Relaxed crystal structures

Sr4Ti3Nb2O15 (R-3m), relaxed in r2SCAN:
{"group": "R-3m", "cell": {"a": 5.551, "c": 34.095}, "sites": [["Sr", "6c", 0, 0, 0.0987], ["Sr", "6c", 0, 0, 0.3014], ["Ti", "3a", 0, 0, 0], ["Ti", "6c", 0, 0, 0.4], ["Nb", "6c", 0, 0, 0.2001], ["O", "9d", 0.5, 0, 0.5], ["O", "18h", 0.1634, 0.8366, 0.2357], ["O", "18h", 0.1666, 0.8334, 0.0331]]}

AgBiTi2O6 (R3), relaxed in r2SCAN:
{"group": "R3", "cell": {"a": 5.491, "c": 13.723}, "sites": [["Bi", "3a", 0, 0, 0.285], ["Ag", "3a", 0, 0, 0.7636], ["Ti", "3a", 0, 0, 0.009], ["Ti", "3a", 0, 0, 0.5159], ["O", "9b", 0.1163, 0.3442, 0.0735], ["O", "9b", 0.6677, 0.8938, 0.5807]]}

PbTi2SnO6 (R3m), relaxed in r2SCAN:
{"group": "R3m", "cell": {"a": 5.59, "c": 13.969}, "sites": [["Pb", "3a", 0, 0, 0], ["Ti", "3a", 0, 0, 0.2356], ["Ti", "3a", 0, 0, 0.7404], ["Sn", "3a", 0, 0, 0.5123], ["O", "9b", 0.1687, 0.8313, 0.8009], ["O", "9b", 0.1718, 0.8282, 0.2964]]}

PbHg3Ti4O12 (Im-3), relaxed in r2SCAN:
{"group": "Im-3", "cell": {"a": 7.732}, "sites": [["Pb", "2a", 0, 0, 0], ["Hg", "6b", 0, 0.5, 0.5], ["Ti", "8c", 0.25, 0.25, 0.25], ["O", "24g", 0, 0.2847, 0.2072]]}

SrHg3Ti4O12 (Im-3), relaxed in r2SCAN:
{"group": "Im-3", "cell": {"a": 7.714}, "sites": [["Sr", "2a", 0, 0, 0], ["Hg", "6b", 0, 0.5, 0.5], ["Ti", "8c", 0.25, 0.25, 0.25], ["O", "24g", 0, 0.2831, 0.2052]]}

SrHg3Ti4O12 (R-3), relaxed in r2SCAN:
{"group": "R-3", "cell": {"a": 10.955, "c": 13.41}, "sites": [["Sr", "3a", 0, 0, 0], ["Sr", "3b", 0, 0, 0.5], ["Hg", "9d", 0.5, 0, 0.5], ["Hg", "9e", 0.5, 0, 0], ["Ti", "6c", 0, 0, 0.2497], ["Ti", "18f", 0.0017, 0.5039, 0.7536], ["O", "18f", 0.0044, 0.2465, 0.4805], ["O", "18f", 0.0244, 0.1569, 0.6634], ["O", "18f", 0.0488, 0.2692, 0.9702], ["O", "18f", 0.0606, 0.1638, 0.1599]]}

SrPbHg6Ti8O24 (R-3), relaxed in r2SCAN:
{"group": "R-3", "cell": {"a": 10.968, "c": 13.425}, "sites": [["Pb", "3a", 0, 0, 0], ["Sr", "3b", 0, 0, 0.5], ["Hg", "9d", 0.5, 0, 0.5], ["Hg", "9e", 0.5, 0, 0], ["Ti", "6c", 0, 0, 0.2512], ["Ti", "18f", 0.0013, 0.5034, 0.7539], ["O", "18f", 0.0049, 0.2462, 0.4804], ["O", "18f", 0.0245, 0.1564, 0.6631], ["O", "18f", 0.0488, 0.2719, 0.97], ["O", "18f", 0.0615, 0.1654, 0.1612]]}

SrHg3Ti4O12 (Im-3), relaxed in HSEsol:
{"group": "Im-3", "cell": {"a": 7.627}, "sites": [["Sr", "2a", 0, 0, 0], ["Hg", "6b", 0, 0.5, 0.5], ["Ti", "8c", 0.25, 0.25, 0.25], ["O", "24g", 0, 0.2832, 0.2052]]}

PbHgTi2O6 (R3), relaxed in r2SCAN:
{"group": "R3", "cell": {"a": 5.49, "c": 13.735}, "sites": [["Pb", "3a", 0, 0, 0.278], ["Hg", "3a", 0, 0, 0.7751], ["Ti", "3a", 0, 0, 0.0236], ["Ti", "3a", 0, 0, 0.5272], ["O", "9b", 0.0865, 0.3329, 0.0946], ["O", "9b", 0.666, 0.8748, 0.5958]]}

TlBiTi2O6 (R3m), relaxed in r2SCAN:
{"group": "R3m", "cell": {"a": 5.622, "c": 14.247}, "sites": [["Tl", "3a", 0, 0, 0], ["Bi", "3a", 0, 0, 0.467], ["Ti", "3a", 0, 0, 0.2417], ["Ti", "3a", 0, 0, 0.7575], ["O", "9b", 0.1621, 0.8379, 0.36], ["O", "9b", 0.1676, 0.8324, 0.8492]]}

SrPbHg6Ti8O24 (R3), relaxed in r2SCAN:
{"group": "R3", "cell": {"a": 10.62, "c": 15.573}, "sites": [["Sr", "3a", 0, 0, 0.3592], ["Pb", "3a", 0, 0, 0.6377], ["Hg", "9b", 0.5056, 0.0055, 0.371], ["Hg", "9b", 0.4932, -0.0078, 0.6264], ["Ti", "3a", 0, 0, 0.1476], ["Ti", "3a", 0, 0, 0.8529], ["Ti", "9b", 0.4948, -0.0016, 0.1534], ["Ti", "9b", 0.503, -0.0003, 0.8447], ["O", "9b", 0.8409, 0.9827, 0.2316], ["O", "9b", 0.3294, 0.9645, 0.2415], ["O", "9b", 0.8406, 0.4686, 0.2433], ["O", "9b", 0.3399, 0.4708, 0.2338], ["O", "9b", 0.1587, 0.0148, 0.7709], ["O", "9b", 0.6704, 0.0351, 0.7576], ["O", "9b", 0.1604, 0.531, 0.7577], ["O", "9b", 0.6596, 0.5311, 0.764]]}
